Relaxed structures: In0.75Ga0.25As/In0.1875Al0.8125As0.5Sb0.5 on In0.625Al0.375As(001)

Each layer is strained to the substrate's lattice, and an alloy is one quasirandom cell.

Bulk In0.75Ga0.25As, strained in its (001) plane (16 As, 4 Ga and 12 In atoms), relaxed in r2SCAN+rVV10:
32
Lattice="8.3835 0 0 0 8.3835 0 0 0 12.0673" pbc="T T T"
In 4.207 0.019 0.73
In 8.364 0.024 0.717
Ga 4.214 4.17 0.733
In 8.369 4.171 0.718
As 2.206 4.178 2.17
As 6.184 4.191 2.199
As 2.102 0.007 2.261
As 6.279 -0.001 2.289
In 2.158 2.115 3.791
In 6.227 2.117 3.798
In 2.162 6.263 3.798
In 6.231 6.265 3.804
As 0.001 2.106 5.249
As 8.379 6.278 5.277
As 4.192 2.097 5.454
As 4.21 6.287 5.484
Ga 4.209 0.02 6.834
In 8.362 0.018 6.815
Ga 4.211 4.172 6.827
In 8.362 4.176 6.81
As 2.198 0.001 8.238
As 2.19 4.191 8.209
As 6.18 0.096 8.326
As 6.192 4.099 8.298
In 2.143 2.114 9.78
Ga 6.226 2.117 9.776
In 2.155 6.27 9.778
In 6.232 6.272 9.779
As 8.28 2.098 11.165
As 4.283 2.191 11.311
As 0.003 6.29 11.255
As 4.194 6.188 11.404

Bulk In0.1875Al0.8125As0.5Sb0.5, strained in its (001) plane (13 Al, 8 As, 3 In and 8 Sb atoms), relaxed in r2SCAN+rVV10:
32
Lattice="8.3835 0 0 0 8.3835 0 0 0 12.0591" pbc="T T T"
Al 4.106 4.214 0.683
Al 0.123 4.328 0.779
Al 4.189 8.359 0.772
In 8.38 8.276 0.874
As 2.157 4.239 2.195
Sb 6.261 4.235 2.212
As 6.147 8.337 2.281
As 2.229 8.358 2.279
Al 2.144 2.121 3.547
Al 6.244 1.993 3.651
Al 2.227 6.282 3.654
Al 6.135 6.383 3.757
Sb 0.033 2.126 5.13
Sb 0.009 6.251 5.113
As 4.156 6.323 5.211
Sb 4.157 2.067 5.258
Al 4.201 4.328 6.641
Al 8.35 4.201 6.744
Al 4.101 8.246 6.772
In 0.091 8.366 6.884
Sb 2.126 4.307 8.236
Sb 6.23 4.227 8.327
As 2.236 8.225 8.353
Sb 6.17 8.351 8.43
In 2.235 2.014 9.784
Al 6.124 2.125 9.929
Al 2.138 6.347 9.917
Al 6.27 6.26 10.027
As 0.048 6.231 11.284
Sb 8.338 2.164 11.352
As 4.164 6.304 11.385
As 4.231 2.078 11.482

A superlattice of the two layers (20 Al, 36 As, 5 Ga, 23 In and 12 Sb atoms), relaxed in r2SCAN:
96
Lattice="8.3835 0 0 0 8.3835 0 0 0 36.1846" pbc="T T T"
In 0.006 4.206 0.741
Ga 4.186 4.276 0.662
In 4.162 8.311 0.656
In 0.043 8.38 0.787
As 6.157 4.225 2.145
As 2.227 4.232 2.172
As 6.247 8.374 2.227
As 2.152 8.363 2.308
In 6.2 2.124 3.731
In 2.187 2.138 3.762
In 6.226 6.279 3.782
In 2.171 6.261 3.852
As 8.377 2.116 5.182
As 8.363 6.279 5.276
As 4.204 2.107 5.439
As 4.232 6.287 5.494
Ga 4.215 0.029 6.821
In 8.359 0.039 6.78
Ga 4.218 4.171 6.823
In 8.357 4.162 6.787
As 2.195 0.007 8.212
As 2.188 4.188 8.194
As 6.185 0.103 8.305
As 6.195 4.095 8.287
In 2.146 2.109 9.766
Ga 6.226 2.115 9.757
In 2.159 6.276 9.76
In 6.232 6.277 9.754
As 8.275 2.098 11.134
As 8.383 6.29 11.228
As 4.291 2.18 11.296
As 4.201 6.198 11.396
In 8.342 0.027 12.746
In 8.361 4.168 12.749
In 4.23 0.025 12.812
Ga 4.218 4.162 12.774
As 2.197 4.154 14.187
As 6.188 4.178 14.247
As 2.074 0.024 14.277
As 6.308 0.008 14.388
In 2.11 2.108 15.831
In 2.129 6.264 15.763
In 6.263 2.139 15.898
In 6.251 6.24 15.865
As 0.034 6.17 17.339
As 0.024 2.196 17.41
As 4.151 6.302 17.443
As 4.157 2.074 17.466
Al 4.093 4.191 18.744
Al 0.104 4.211 18.802
In 0.009 8.348 18.829
Al 4.163 8.377 18.823
As 2.132 4.212 20.23
Sb 6.257 4.198 20.245
As 2.2 8.364 20.31
As 6.165 8.359 20.27
Al 2.137 2.114 21.59
Al 6.238 1.976 21.692
Al 2.199 6.273 21.665
Al 6.149 6.386 21.736
Sb 8.379 6.251 23.134
Sb 0.026 2.122 23.164
As 4.159 6.323 23.19
Sb 4.152 2.061 23.288
Al 4.203 4.337 24.644
Al 8.343 4.202 24.763
Al 4.103 8.232 24.773
In 0.091 8.362 24.908
Sb 2.127 4.312 26.242
Sb 6.225 4.23 26.341
As 2.244 8.221 26.358
Sb 6.164 8.348 26.439
In 2.242 2.012 27.785
Al 6.123 2.123 27.936
Al 2.143 6.35 27.922
Al 6.27 6.264 28.034
As 0.052 6.252 29.28
Sb 8.342 2.152 29.355
As 4.166 6.305 29.387
As 4.235 2.077 29.488
Al 4.109 4.217 30.743
Al 0.135 4.338 30.805
Al 4.198 8.356 30.834
In 8.38 8.275 30.964
As 2.147 4.245 32.237
Sb 6.287 4.249 32.234
As 6.132 8.323 32.37
As 2.254 8.352 32.35
Al 2.139 2.133 33.587
Al 6.261 2.023 33.675
Al 2.25 6.267 33.723
Al 6.13 6.345 33.84
Sb 0.034 2.077 35.156
Sb 0.028 6.315 35.156
Sb 4.173 2.197 35.251
As 4.158 6.195 35.293
